Relaxed surfaces of ZnInAsSe (I212121)

Miller indices refer to the conventional cell with roughly a = 5.9 Å, b = 5.9 Å, c = 11.8 Å. A slab's termination, or an adsorbate's site, needn't be the most stable one. Unless it was free, the lattice is the bulk crystal's, which may come from another functional.

A (102) slab (10 As, 10 In, 10 Se and 10 Zn atoms), relaxed in r2SCAN:
40
Lattice="5.9348 0 0 0 16.6412 0 0 0 22.9096" pbc="T T F"
As 5.876 5.301 6.952
As 5.754 13.357 7.009
Se 5.907 1.014 7.231
Se 0.109 9.331 7.215
Zn 1.163 11.508 7.742
In 1.148 15.364 7.746
In 1.262 3.259 7.802
Zn 1.12 7.218 7.777
In 4.553 5.118 9.211
As 3.07 11.574 9.207
Zn 4.646 13.438 9.196
Zn 4.591 1.038 9.36
Se 2.971 7.27 9.385
In 4.568 9.463 9.382
Se 3.195 15.566 9.389
As 3.118 2.974 9.537
In 1.606 11.326 11.324
As 0.07 1.112 11.35
Zn 1.564 3.039 11.426
Se 0.183 5.17 11.455
Zn 1.564 7.302 11.483
Se 5.922 13.491 11.455
As 0.07 9.229 11.559
In 1.606 15.656 11.586
As 3.118 7.367 13.372
In 4.568 0.878 13.528
Se 2.971 3.071 13.524
Zn 4.591 9.303 13.549
Se 3.195 11.416 13.52
In 4.553 5.223 13.698
Zn 4.646 13.544 13.714
As 3.07 15.407 13.702
Zn 1.12 3.123 15.132
In 1.262 7.081 15.107
In 1.148 11.617 15.164
Zn 1.163 15.474 15.168
Se 0.109 1.01 15.694
Se 5.907 9.327 15.679
As 5.754 13.625 15.9
As 5.876 5.04 15.957

A (012) slab (10 As, 10 In, 10 Se and 10 Zn atoms), relaxed in r2SCAN:
40
Lattice="5.9118 0 0 0 16.6739 0 0 0 22.8686" pbc="T T F"
As 4.449 0.055 6.892
As 4.202 8.461 6.982
Se 4.501 4.16 7.173
Se 4.43 12.702 7.224
Zn 5.642 1.949 7.71
In 5.562 6.451 7.743
Zn 5.567 14.805 7.725
In 5.643 10.466 7.759
In 3.102 0.155 9.09
Zn 3.104 8.505 9.217
As 1.756 10.528 9.341
Zn 3.102 12.579 9.31
Se 1.575 14.604 9.264
As 1.428 2.123 9.379
In 3.063 4.113 9.42
Se 1.635 6.427 9.441
Zn 0.086 2.202 11.385
As 4.703 4.281 11.434
Se 4.503 8.392 11.366
In 0.111 10.629 11.368
As 4.335 12.618 11.434
Se 4.503 0.17 11.502
Zn 0.086 6.36 11.483
In 0.111 14.607 11.501
Se 1.635 2.135 13.427
In 3.063 4.449 13.449
As 1.428 6.439 13.49
As 1.756 14.709 13.528
Se 1.575 10.632 13.604
Zn 3.102 12.657 13.558
Zn 3.104 0.057 13.652
In 3.102 8.408 13.778
In 5.562 2.111 15.125
Zn 5.567 10.431 15.144
In 5.643 14.77 15.11
Zn 5.642 6.614 15.159
Se 4.43 12.535 15.644
Se 4.501 4.402 15.696
As 4.202 0.102 15.887
As 4.449 8.507 15.977

A (110) slab (6 As, 6 In, 6 Se and 6 Zn atoms), relaxed in r2SCAN with the first 8 atoms held:
24
Lattice="7.199 0 0 -2.3253 6.8131 0 0 0 25.0097" pbc="T T F"
As 0.59 5.856 11.358
In 5.287 0.075 11.484
Zn 0.594 3.432 11.484
As 5.498 2.653 11.609
Se 1.863 2.605 13.505
Zn 4.27 3.368 13.578
In -0.423 6.725 13.578
Se 4.215 5.892 13.651
As 5.281 2.519 7.043
As 0.599 6.203 7.089
In 0.253 3.758 7.679
Zn 5.041 0.232 7.792
Zn -0.382 6.753 9.231
In 4.329 3.31 9.317
Se 4.337 6.017 9.399
Se 1.792 2.474 9.539
As 5.398 2.37 15.53
In 0.534 3.472 15.644
Zn 3.08 6.753 15.711
As 0.757 6.037 15.825
Zn 1.478 0.17 17.268
In 4.011 3.559 17.278
Se 1.68 2.539 17.909
Se 4.184 6.075 17.873

A (001) slab (6 As, 6 In, 6 Se and 6 Zn atoms), relaxed in r2SCAN with the first 14 atoms held:
24
Lattice="5.9118 0 0 0 5.9348 0 0 0 31.8201" pbc="T T F"
Se 1.478 3.071 11.426
Se 4.434 5.831 11.426
Zn 0 4.451 12.94
In 2.956 1.484 13.025
As 1.301 0 14.354
As 4.611 2.967 14.354
In 2.956 4.451 15.682
Zn 0 1.484 15.768
Se 4.434 0.104 17.281
Se 1.478 2.864 17.281
Zn 2.956 1.484 18.795
In 0 4.451 18.88
As 1.655 0 20.209
As 4.257 2.967 20.209
In 0 4.451 8.1
As 1.808 0.196 8.376
As 4.104 2.772 8.376
In 0 1.484 9.835
Zn 2.956 4.451 9.838
In 0 1.484 21.539
Zn 2.956 4.451 21.644
Se 4.285 0.072 23.196
Se 1.627 2.896 23.196
Zn 0 4.451 23.244
